Relaxed surfaces of Zn3Ge5Sn2P6 (I-43m)

Miller indices refer to the conventional cell with roughly a = 11.2 Å. A slab's termination, or an adsorbate's site, needn't be the most stable one. Unless it was free, the lattice is the bulk crystal's, which may come from another functional.

A (211) slab (30 Ge, 36 P, 12 Sn and 18 Zn atoms), relaxed in r2SCAN with the first 32 atoms held:
96
Lattice="9.7105 0 0 0 15.8572 0 0 0 27.0587" pbc="T T F"
P 2.465 3.982 11.718
P 2.465 11.875 11.718
P 2.286 0 11.875
Zn 4.855 3.964 11.855
Ge 2.438 7.929 11.855
Sn 5.05 7.929 11.855
Zn 4.855 11.893 11.855
Sn 4.79 0 12.039
Zn 8.092 1.982 12.999
Ge 8.063 5.911 13.02
Ge 8.063 9.947 13.02
Zn 8.092 13.875 12.999
P 5.702 2.092 13.082
P 5.731 5.837 13.062
P 5.731 10.021 13.062
P 5.702 13.765 13.082
P 8.968 0 14.016
Ge 1.589 0 14.102
P 8.76 3.982 14.133
Sn 1.553 4.124 14.051
Sn 1.553 11.734 14.051
P 8.76 11.875 14.133
Ge 1.648 7.929 14.185
Ge 8.898 7.929 14.153
Ge 2.424 1.991 15.283
Ge 4.885 2.018 15.267
Zn 4.855 5.946 15.288
P 2.465 6.074 15.341
P 2.465 9.783 15.341
Zn 4.855 9.911 15.288
Ge 4.885 13.839 15.267
Ge 2.424 13.866 15.283
Sn 1.575 8.068 6.922
Ge 8.619 0.804 7.002
P 8.965 3.203 7.097
P 8.903 11.094 7.178
P 8.743 8.833 7.291
Sn 1.32 15.791 7.716
Zn 1.346 3.878 7.846
Zn 1.325 11.761 7.853
Ge 4.869 13.734 7.946
P 2.27 5.943 8.424
P 2.515 9.874 8.529
P 2.458 13.72 8.463
P 2.538 1.995 8.553
Zn 4.561 5.959 8.855
Zn 4.779 9.962 8.948
Ge 4.748 1.899 8.963
Sn 8.134 3.761 9.386
P 5.791 7.908 9.409
Ge 8.171 8.062 9.45
Sn 8.026 11.974 9.398
Ge 8.227 0.064 9.519
P 5.577 3.936 9.523
Ge 5.735 15.607 9.493
P 5.517 12.042 9.56
Ge 8.885 5.982 10.635
Ge 1.627 5.924 10.678
Ge 1.647 9.929 10.689
Zn 1.593 13.862 10.722
P 8.928 13.983 10.685
P 8.915 1.869 10.832
Zn 1.564 1.992 10.824
Ge 8.895 9.953 10.779
P 5.665 3.924 16.338
P 5.502 7.948 16.311
P 5.658 11.918 16.345
Zn 8.037 3.937 16.404
Zn 8.01 12.001 16.368
Sn 8.275 15.852 16.4
Ge 5.628 -0.001 16.499
Sn 7.959 7.92 16.589
P 9.156 2.112 17.495
P 9.149 13.736 17.529
Ge 1.822 1.965 17.702
Zn 2.212 5.969 17.691
Zn 2.237 9.841 17.695
Ge 1.816 13.893 17.7
P 8.187 5.822 17.972
P 8.206 9.932 18.117
Ge 4.832 7.878 18.533
Sn 4.761 12.161 18.732
Ge 4.75 0.021 18.84
Sn 4.819 3.795 18.754
P 2.307 3.95 18.877
P 2.283 11.891 18.867
P 2.584 7.902 18.964
Zn 7.625 1.929 19.12
Zn 7.621 13.938 19.15
Ge 2.266 0.002 19.223
Ge 6.046 9.891 19.329
Ge 6.245 5.993 19.384
P 5.64 1.809 20.121
Ge 8.004 8.694 20.089
P 5.628 14.079 20.136
Ge 8.602 6.179 20.334

A (110) slab (20 Ge, 24 P, 8 Sn and 12 Zn atoms), relaxed in r2SCAN with the first 31 atoms held:
64
Lattice="9.7105 0 0 -3.2368 9.1552 0 0 0 28.4243" pbc="T T F"
Ge 2.438 0 11.264
Sn 5.05 0 11.264
Ge -0.813 2.299 11.264
Ge 1.648 2.33 11.264
P 5.523 4.598 11.264
Sn -1.683 4.762 11.264
P 2.494 6.739 11.264
Ge 4.826 6.825 11.264
P 2.465 3.487 13.118
Zn 4.855 3.433 13.246
Zn 1.618 5.722 13.246
Ge 8.063 1.165 13.282
Ge -1.589 7.99 13.282
Ge 5.661 8.006 13.254
P 5.731 1.208 13.356
P -0.771 5.806 13.356
Sn 1.553 2.197 15.069
Zn 4.855 0 15.228
P 8.76 2.279 15.211
P 5.702 4.441 15.245
Zn -1.618 4.578 15.228
P 2.286 6.856 15.245
P -0.771 9.018 15.211
Sn 4.79 6.774 15.387
P 5.702 1.228 17.1
P -0.743 5.785 17.1
Zn 8.092 1.144 17.21
Ge 2.424 3.428 17.201
Ge 4.885 3.412 17.174
Ge 1.589 5.743 17.174
Zn -1.618 8.011 17.21
P 5.569 4.244 7.022
P 2.145 6.665 7.022
P 8.713 2.227 7.237
P -0.805 8.957 7.237
Sn 4.513 6.382 7.48
Sn 1.393 1.969 7.823
Zn 7.755 4.361 7.752
Zn 1.527 8.765 7.752
Ge 8.082 1.146 9.229
P 5.738 1.221 9.155
Zn 4.905 3.48 9.201
P -0.762 5.817 9.155
Zn 1.646 5.784 9.201
Ge -1.614 8.002 9.229
Ge 5.642 7.978 9.232
P 2.497 3.531 9.411
P 5.699 8.059 17.349
P 2.303 0.046 19.162
Sn 4.796 0.193 19.23
P -0.724 2.187 19.162
Ge 1.604 2.269 19.228
Sn -1.417 4.586 19.23
Ge 5.664 4.625 19.201
Ge 2.473 6.882 19.201
Ge 4.925 6.965 19.282
Zn 7.939 0.822 20.743
Zn -1.871 7.759 20.743
Ge 4.611 3.144 20.811
Ge 1.427 5.395 20.811
P 5.572 7.88 21.278
P 5.674 1.217 21.387
P -0.744 5.755 21.387
Ge 2.226 3.148 21.553

A (321) slab (40 Ge, 48 P, 16 Sn and 24 Zn atoms), relaxed in r2SCAN with the first 56 atoms held:
128
Lattice="9.7105 0 0 -3.2368 24.2223 0 0 0 27.9248" pbc="T T F"
P 5.731 5.647 11.642
P -0.771 17.743 11.629
Ge 8.063 5.631 11.726
P 2.494 11.559 11.808
Ge 4.826 11.639 11.78
Zn 1.618 17.734 11.766
P 5.702 23.655 11.795
Zn -1.618 23.79 11.766
Ge 1.648 3.429 12.488
Ge 8.898 3.453 12.509
P 5.523 9.535 12.509
Sn 8.027 9.69 12.455
Ge 4.826 15.603 12.543
P -0.951 21.623 12.535
P 2.494 15.667 12.599
Sn 1.553 21.592 12.696
P 2.465 1.341 13.133
Zn 4.855 1.298 13.265
Ge -0.813 7.363 13.261
Ge 1.648 7.392 13.251
Ge -1.589 13.401 13.305
Ge 5.661 13.407 13.274
P 2.465 19.341 13.326
Zn 4.855 19.464 13.265
Sn -1.683 17.163 13.893
Ge 2.438 5.19 14.014
Sn 5.05 5.19 14.014
Zn 1.618 11.246 14.014
P 5.523 17.286 14.001
Zn 4.855 23.357 14.014
P -0.771 11.361 14.09
P 2.465 23.449 14.117
P 2.465 9.092 14.625
P 5.731 21.218 14.638
Ge -1.648 21.202 14.722
P 5.731 2.908 14.805
Ge 8.063 2.989 14.777
Zn 4.855 9.083 14.763
P -0.771 15.004 14.791
Zn 1.618 15.139 14.763
P 8.76 0.884 15.506
Sn 1.553 1.039 15.452
Ge 8.063 6.952 15.539
P 2.286 12.972 15.532
Ge -0.813 19.024 15.506
Ge 1.648 19.001 15.485
P 5.731 7.017 15.595
Sn 4.79 12.941 15.693
P 2.465 16.912 16.13
Ge 1.648 22.964 16.248
Ge 1.648 4.75 16.302
Ge 8.898 4.756 16.271
P 5.702 10.69 16.323
Zn 8.092 10.814 16.261
Zn 4.855 16.869 16.261
Ge -0.813 22.934 16.258
P 5.794 19.378 7.263
Ge 5.385 21.736 7.605
Zn -1.825 18.498 7.886
P -0.966 16.342 7.963
Zn 1.286 16.366 8.525
Sn -1.922 22.462 8.466
P 2.461 14.285 8.574
P 8.874 3.003 8.855
P -0.693 20.293 8.899
Ge 4.864 0.226 9.077
Ge 4.628 14.132 9.247
Zn 1.304 2.18 9.348
Sn 1.501 5.97 9.256
Ge 5.403 11.753 9.287
Ge 1.51 20.335 9.335
P 8.684 5.195 9.426
Sn 4.877 18.453 9.38
P 2.34 18.239 9.499
P 2.444 0.147 9.579
Ge 7.799 11.997 9.933
P -0.91 9.954 10.017
Ge -1.582 16.088 10.158
Ge 5.675 16.085 10.239
Ge 5.002 22.017 10.233
Ge 2.507 22.339 10.25
P 2.523 3.882 10.368
Zn 1.323 9.896 10.709
Zn 4.786 3.705 10.766
Sn 8.041 1.65 10.858
P 5.528 1.559 10.987
P 2.286 7.774 11.023
Sn 1.803 13.83 10.991
Ge -0.83 13.897 10.987
Zn -1.662 19.866 11.121
P 5.69 19.997 11.171
Zn 4.582 7.692 11.428
Sn 1.469 8.356 16.871
P -1.028 8.604 17.04
Sn 5.04 20.744 16.968
P 2.474 2.712 17.091
Zn 4.884 2.678 17.066
Zn -1.08 14.663 17.131
Ge 2.396 20.747 17.065
Zn 4.718 5.962 17.462
P 4.917 14.708 17.492
P 5.737 0.473 17.618
Ge 1.446 12.667 17.678
P 5.935 18.466 17.67
Zn 8.154 0.548 17.781
P 2.406 6.268 17.89
P -0.84 12.468 17.869
Ge -1.399 18.566 17.878
Ge 2.593 10.498 17.974
P 5.872 22.632 18.432
Sn 7.766 3.84 18.455
Ge 4.869 11.137 18.455
Sn 1.636 16.588 18.538
Ge -1.493 22.349 18.594
P -0.881 16.415 18.663
P 5.401 4.227 18.822
Zn 1.273 1.788 18.881
Ge 2.976 14.278 18.885
Zn 4.405 18.373 19.301
Ge 1.493 20.296 19.344
P 8.795 1.951 19.601
Ge 5.353 13.534 19.571
Sn 1.324 23.839 19.644
Ge -0.98 20.183 19.756
Zn 4.337 22.251 20.005
P -1.056 24.167 20.082
P 2.407 18.319 20.282
P 2.328 21.948 20.937

A (321) slab (40 Ge, 48 P, 16 Sn and 24 Zn atoms), relaxed in r2SCAN with the first 56 atoms held:
128
Lattice="9.7105 0 0 -3.2368 24.2223 0 0 0 27.9248" pbc="T T F"
P 5.731 5.647 11.642
P -0.771 17.743 11.629
Ge 8.063 5.631 11.726
P 2.494 11.559 11.808
Ge 4.826 11.639 11.78
Zn 1.618 17.734 11.766
P 5.702 23.655 11.795
Zn -1.618 23.79 11.766
Ge 1.648 3.429 12.488
Ge 8.898 3.453 12.509
P 5.523 9.535 12.509
Sn 8.027 9.69 12.455
Ge 4.826 15.603 12.543
P -0.951 21.623 12.535
P 2.494 15.667 12.599
Sn 1.553 21.592 12.696
P 2.465 1.341 13.133
Zn 4.855 1.298 13.265
Ge -0.813 7.363 13.261
Ge 1.648 7.392 13.251
Ge -1.589 13.401 13.305
Ge 5.661 13.407 13.274
P 2.465 19.341 13.326
Zn 4.855 19.464 13.265
Sn -1.683 17.163 13.893
Ge 2.438 5.19 14.014
Sn 5.05 5.19 14.014
Zn 1.618 11.246 14.014
P 5.523 17.286 14.001
Zn 4.855 23.357 14.014
P -0.771 11.361 14.09
P 2.465 23.449 14.117
P 2.465 9.092 14.625
P 5.731 21.218 14.638
Ge -1.648 21.202 14.722
P 5.731 2.908 14.805
Ge 8.063 2.989 14.777
Zn 4.855 9.083 14.763
P -0.771 15.004 14.791
Zn 1.618 15.139 14.763
P 8.76 0.884 15.506
Sn 1.553 1.039 15.452
Ge 8.063 6.952 15.539
P 2.286 12.972 15.532
Ge -0.813 19.024 15.506
Ge 1.648 19.001 15.485
P 5.731 7.017 15.595
Sn 4.79 12.941 15.693
P 2.465 16.912 16.13
Ge 1.648 22.964 16.248
Ge 1.648 4.75 16.302
Ge 8.898 4.756 16.271
P 5.702 10.69 16.323
Zn 8.092 10.814 16.261
Zn 4.855 16.869 16.261
Ge -0.813 22.934 16.258
P 5.794 19.381 7.262
Ge 5.384 21.736 7.602
Zn -1.825 18.5 7.885
P -0.963 16.347 7.965
Zn 1.289 16.365 8.526
Sn -1.92 22.462 8.459
P 2.463 14.286 8.574
P 8.887 3.011 8.866
P -0.693 20.295 8.9
Ge 4.866 0.225 9.081
Sn 1.517 5.977 9.218
Ge 4.633 14.133 9.24
Ge 5.405 11.754 9.284
Ge 1.511 20.336 9.33
Zn 1.321 2.184 9.35
P 8.691 5.192 9.428
Sn 4.878 18.452 9.378
P 2.34 18.24 9.499
P 2.444 0.145 9.579
Ge 7.799 12 9.93
P -0.907 9.96 10.021
Ge -1.583 16.087 10.159
Ge 5.673 16.086 10.238
Ge 5.007 22.017 10.232
Ge 2.51 22.337 10.251
P 2.521 3.895 10.371
Zn 1.327 9.891 10.711
Zn 4.782 3.708 10.766
Sn 8.04 1.65 10.86
P 5.527 1.563 10.986
P 2.284 7.767 11.019
Sn 1.804 13.83 10.989
Ge -0.827 13.898 10.987
Zn -1.661 19.866 11.122
P 5.69 19.997 11.17
Zn 4.58 7.695 11.427
Sn 1.486 8.385 16.878
P -1.016 8.606 17.036
Sn 5.04 20.742 16.968
P 2.474 2.711 17.09
Zn 4.885 2.678 17.067
Zn -1.093 14.671 17.127
Ge 2.396 20.747 17.064
Zn 4.715 5.967 17.462
P 4.933 14.711 17.479
P 5.737 0.472 17.618
Ge 1.455 12.656 17.694
P 5.934 18.466 17.67
Zn 8.155 0.546 17.781
P -0.839 12.482 17.849
P 2.405 6.275 17.883
Ge 2.673 10.522 17.931
Ge -1.4 18.567 17.877
P 5.872 22.631 18.432
Sn 7.766 3.839 18.454
Ge 4.961 11.004 18.541
Sn 1.634 16.58 18.535
Ge -1.492 22.348 18.594
P -0.884 16.417 18.662
P 5.401 4.229 18.819
Zn 1.276 1.787 18.88
Ge 2.985 14.277 18.89
Zn 4.405 18.363 19.301
Ge 1.493 20.29 19.341
Ge 5.352 13.508 19.53
P 8.798 1.95 19.598
Sn 1.325 23.833 19.644
Ge -0.98 20.182 19.756
Zn 4.338 22.244 20.004
P -1.054 24.167 20.082
P 2.405 18.312 20.279
P 2.328 21.941 20.935

A (211) slab (30 Ge, 36 P, 12 Sn and 18 Zn atoms), relaxed in r2SCAN with the first 40 atoms held:
96
Lattice="9.7105 0 0 0 15.8572 0 0 0 28.0127" pbc="T T F"
P 2.465 3.982 11.718
P 2.465 11.875 11.718
P 2.286 0 11.875
Zn 4.855 3.964 11.855
Ge 2.438 7.929 11.855
Sn 5.05 7.929 11.855
Zn 4.855 11.893 11.855
Sn 4.79 0 12.039
Zn 8.092 1.982 12.999
Ge 8.063 5.911 13.02
Ge 8.063 9.947 13.02
Zn 8.092 13.875 12.999
P 5.702 2.092 13.082
P 5.731 5.837 13.062
P 5.731 10.021 13.062
P 5.702 13.765 13.082
P 8.968 0 14.016
Ge 1.589 0 14.102
P 8.76 3.982 14.133
Sn 1.553 4.124 14.051
Sn 1.553 11.734 14.051
P 8.76 11.875 14.133
Ge 1.648 7.929 14.185
Ge 8.898 7.929 14.153
Ge 2.424 1.991 15.283
Ge 4.885 2.018 15.267
Zn 4.855 5.946 15.288
P 2.465 6.074 15.341
P 2.465 9.783 15.341
Zn 4.855 9.911 15.288
Ge 4.885 13.839 15.267
Ge 2.424 13.866 15.283
P 5.702 3.947 16.295
P 5.702 11.91 16.295
Ge 5.675 0 16.432
Sn 8.287 0 16.432
Zn 8.092 3.964 16.432
Zn 8.092 11.893 16.432
P 5.523 7.929 16.452
Sn 8.027 7.929 16.616
Ge 8.633 15.118 7.009
P 8.993 12.72 7.07
Sn 1.336 8.077 7.166
Sn 1.338 0.054 7.715
Zn 1.371 12.044 7.825
Ge 4.893 2.13 7.939
P 8.83 9.033 8.035
Zn 1.125 3.924 8.111
P 2.443 10.047 8.427
P 2.478 2.085 8.517
P 2.235 5.962 8.472
P 2.577 13.885 8.562
Zn 4.557 5.792 8.876
Zn 4.71 9.97 8.853
Ge 4.798 13.991 8.916
Sn 8.219 3.735 9.093
P 5.617 7.871 9.38
Sn 8.171 12.191 9.366
Ge 5.765 0.269 9.498
P 5.622 3.846 9.489
P 5.64 11.975 9.546
Ge 7.931 7.691 9.57
Ge 8.262 15.833 9.557
Ge 8.93 9.928 10.495
P 8.902 1.898 10.737
Ge 8.845 5.749 10.724
Ge 1.588 5.936 10.729
Ge 1.678 9.942 10.651
Zn 1.562 1.984 10.773
Zn 1.587 13.875 10.824
P 8.946 14.028 10.846
P 9.131 9.966 17.434
P 9.197 2.123 17.526
P 9.105 13.79 17.46
Zn 1.808 9.684 17.637
Ge 1.87 1.944 17.718
Zn 2.299 6.003 17.729
Ge 1.707 13.94 17.658
P 8.239 5.87 18.084
Sn 4.87 3.734 18.709
Ge 4.94 8.082 18.708
P 1.992 11.841 18.733
Ge 4.899 15.741 18.796
P 2.373 3.945 18.858
Sn 4.874 11.914 18.86
P 2.639 7.941 18.969
Zn 7.68 1.896 19.157
Ge 2.386 15.809 19.219
Ge 6.169 5.978 19.417
Ge 8.367 10.372 19.545
Zn 8.083 13.315 19.478
P 5.869 13.938 19.991
P 5.668 1.744 20.085
Ge 8.28 7.008 20.14
Ge 5.884 9.839 20.324
P 0.272 11.88 20.301

A (411) slab (40 Ge, 48 P, 16 Sn and 24 Zn atoms), relaxed in r2SCAN with the first 54 atoms held:
128
Lattice="15.8572 0 0 -7.9286 16.8191 0 0 0 24.7559" pbc="T T F"
Zn 1.982 0 10.396
Ge 5.911 0.034 10.408
Ge 9.947 0.034 10.408
Zn 13.875 0 10.396
Ge 0 12.604 10.399
P 7.929 12.756 10.377
Ge -1.991 6.076 11.051
Ge 1.991 6.076 11.051
P 6.074 6.052 11.118
P 9.783 6.052 11.118
Sn 0 10.091 11.11
Zn -3.964 10.278 11.057
Zn 3.964 10.278 11.057
Sn 7.929 10.391 11.216
P 7.929 16.254 11.613
Ge 2.018 3.704 11.705
Zn 5.946 3.738 11.717
Zn 9.911 3.738 11.717
Ge 13.839 3.704 11.705
Ge 0 16.358 11.726
P -3.947 16.486 11.669
P 3.947 16.486 11.669
Ge 7.929 14.033 12.33
Sn -3.805 14.053 12.272
Sn 3.805 14.053 12.272
Ge 0 13.999 12.426
P -2.092 9.765 12.457
P 2.092 9.765 12.457
P 5.837 9.798 12.469
P 10.021 9.798 12.469
P 3.947 3.197 12.917
P 11.91 3.197 12.917
Ge 0 3.26 13.042
P 7.929 3.412 13.019
Zn 5.946 7.475 13.039
Zn 9.911 7.475 13.039
Ge -2.018 7.509 13.051
Ge 2.018 7.509 13.051
Zn 3.964 0.934 13.699
Zn 11.893 0.934 13.699
Ge -5.938 13.551 13.694
Ge 5.938 13.551 13.694
Sn 0 0.747 13.753
P -1.855 13.527 13.761
P 1.855 13.527 13.761
Sn 7.929 1.047 13.859
P 7.929 6.91 14.256
P 3.947 7.142 14.312
P 11.91 7.142 14.312
Ge 5.911 11.179 14.348
Ge 9.947 11.179 14.348
Ge 0 7.014 14.369
Zn -1.982 11.213 14.36
Zn 1.982 11.213 14.36
Ge 7.95 16.674 6.846
P -2.788 11.661 7.075
P 2.765 11.726 7.136
P -5.014 11.764 7.155
P 4.997 11.804 7.156
Ge 8.74 5.345 7.354
P 11.127 5.025 7.527
P 3.113 5.059 7.603
P 0.853 5.162 7.711
Ge 5.751 9.918 8.148
Zn -2.061 9.713 8.177
Zn 2.071 9.757 8.178
Ge 10.105 9.872 8.15
Sn 0.089 2.627 8.273
Ge 1.42 15.453 8.364
P -6.799 15.46 8.59
P 6.822 15.467 8.585
Sn 7.965 3.151 8.674
Zn 3.807 3.178 8.826
Zn 11.83 3.195 8.8
P 0.018 8.809 8.887
Ge -1.027 15.17 8.873
Ge 7.918 8.911 8.98
Ge -2.101 12.914 8.978
Ge 2.064 13.059 9.005
Zn -5.959 13.218 9.033
Zn 5.946 13.216 9.042
P -3.984 8.841 9.129
P 3.989 8.857 9.114
Sn 4.08 6.389 9.573
Sn 11.688 6.37 9.553
Ge 0.082 6.463 9.593
P 5.829 2.328 9.713
Ge 7.979 6.369 9.69
P 9.969 2.253 9.833
P 13.81 2.382 9.763
P 1.995 2.241 9.908
P -3.997 12.613 10.282
P 3.969 12.624 10.282
Ge -0.016 4.652 15.049
Ge 7.959 4.686 15.017
Sn 11.955 4.654 15.035
P 2.081 0.155 15.078
P 13.787 0.158 15.082
Sn 3.919 4.637 15.054
P 5.835 0.444 15.172
P 10.027 0.431 15.16
Zn 3.824 8.903 15.655
P -3.994 10.934 15.673
P 0.034 10.865 15.728
P 3.979 11.086 15.724
Zn -1.797 14.921 15.769
Zn 1.861 14.911 15.751
Ge 7.9 11.058 15.864
Ge -5.972 14.676 15.883
Ge 5.991 14.678 15.88
Zn -3.676 8.71 15.957
Sn 8.903 8.49 16.105
Zn 1.93 2.102 16.167
Zn 13.926 2.104 16.174
Sn -0.92 8.654 16.284
Ge 6.668 2.16 16.44
Ge 9.203 2.159 16.418
P -1.829 4.319 16.509
P 1.82 4.319 16.493
Ge 6.051 4.512 16.691
Ge 9.853 4.493 16.698
P -3.947 14.832 17.042
P 3.976 14.909 17.037
Ge 7.943 13.565 17.201
P 0.038 14.463 17.176
Sn -2.972 12.592 17.376
Sn 2.886 12.732 17.542
Ge -0.115 12.196 17.828

A (321) slab (40 Ge, 48 P, 16 Sn and 24 Zn atoms), relaxed in r2SCAN with the first 56 atoms held:
128
Lattice="9.7105 0 0 -3.2368 24.2223 0 0 0 27.7937" pbc="T T F"
P 8.939 2.171 11.497
P 2.494 14.298 11.51
Zn 1.618 2.163 11.635
Zn 8.092 8.218 11.635
Ge 4.826 14.282 11.594
Ge 1.589 20.29 11.649
P 5.702 8.083 11.663
P -0.743 20.21 11.677
Sn 4.79 18.341 12.324
Ge 4.826 0.031 12.411
P 8.76 6.052 12.404
Ge -1.589 12.08 12.357
Ge 5.661 12.104 12.378
P 2.286 18.186 12.378
P 2.494 0.096 12.467
Sn 1.553 6.021 12.565
P -0.771 9.991 13.002
Zn 4.855 3.893 13.133
Zn 1.618 9.948 13.133
Ge -1.589 16.043 13.12
Ge 5.661 16.013 13.13
Ge 2.424 22.058 13.143
P 2.465 3.769 13.195
Ge 4.885 22.052 13.174
Sn 8.027 1.591 13.762
P 5.523 1.715 13.869
Zn 4.855 7.786 13.883
Ge -0.799 13.841 13.883
Sn 1.814 13.841 13.883
Zn -1.618 19.897 13.883
P 2.465 7.878 13.985
P 5.702 20.012 13.959
P 5.731 5.647 14.507
P -0.771 17.743 14.494
Ge 8.063 5.631 14.591
Ge 4.826 11.639 14.645
Zn 1.618 17.734 14.632
Zn -1.618 23.79 14.632
P 2.494 11.559 14.673
P 5.702 23.655 14.66
Sn 8.027 9.69 15.321
Ge 1.648 3.429 15.354
Ge 8.898 3.453 15.374
P 5.523 9.535 15.374
Ge 4.826 15.603 15.408
P -0.951 21.623 15.401
P 2.494 15.667 15.464
Sn 1.553 21.592 15.562
P 2.465 1.341 15.999
Zn 4.855 1.298 16.13
Ge -0.813 7.363 16.127
Ge 1.648 7.392 16.117
Ge 5.661 13.407 16.14
Zn 4.855 19.464 16.13
Ge -1.589 13.401 16.171
P 2.465 19.341 16.191
Ge 5.254 7.838 7.741
P 8.831 0.529 7.887
Zn 8.602 2.72 7.995
Sn 7.781 7.058 8.231
P 5.721 10.114 8.327
Zn 1.387 0.755 8.481
P -0.69 22.909 8.469
P 8.952 4.804 8.749
Sn 4.996 2.974 8.839
Ge 1.781 8.833 8.992
Sn -1.792 14.738 9.124
Ge 1.495 4.732 9.187
Zn 7.861 10.535 9.178
Ge 2.175 20.418 9.151
Ge 1.483 22.821 9.169
P 2.411 2.674 9.371
P -0.546 8.647 9.523
P 5.44 15.187 9.606
Ge 4.563 20.617 9.806
P 5.608 18.576 9.907
Ge 8.076 0.466 10.104
Ge 5.618 0.646 10.112
Ge 5.04 6.528 10.098
Ge 2.54 6.711 10.133
P -0.912 12.465 10.155
Zn 1.408 12.387 10.592
Zn -1.868 18.525 10.585
Sn 4.834 10.235 10.681
P 2.313 10.268 10.849
P 5.65 4.404 10.899
P -0.871 16.443 10.905
Sn -1.423 22.48 10.856
Ge 5.659 22.51 10.878
Zn 7.997 4.302 11.001
Zn 1.412 16.347 11.289
Sn 5.041 5.153 16.832
Ge 2.397 5.172 16.932
Zn 1.651 11.347 16.942
P -0.762 11.361 16.957
Sn -1.567 17.173 16.962
P 5.307 17.307 16.967
Zn 5.53 23.234 16.999
Zn 1.569 14.752 17.432
P 1.685 23.351 17.396
P 2.498 9.126 17.488
P 5.933 2.875 17.551
Ge -1.525 20.962 17.568
Ge 8.31 2.968 17.742
Zn 4.916 9.202 17.653
P -0.815 14.914 17.748
P 5.857 21.05 17.67
Ge 1.956 18.366 18.178
P 5.871 7.052 18.286
Sn 4.514 12.478 18.33
Sn 1.616 1.022 18.385
P 8.824 0.803 18.51
Ge 8.217 6.764 18.458
P 3.747 16.951 18.559
Zn 7.748 10.433 18.744
P 2.158 12.888 18.701
Ge -0.341 22.912 18.715
Ge -0.617 18.884 18.87
Zn 4.402 2.773 19.178
Ge 1.493 4.711 19.208
Ge 1.865 21.943 19.252
Sn 1.323 8.256 19.51
P 5.562 10.593 19.474
Ge 8.73 4.591 19.621
Zn 4.337 6.671 19.861
P -1.057 8.582 19.945
P 2.399 2.723 20.149
P 2.33 6.358 20.798
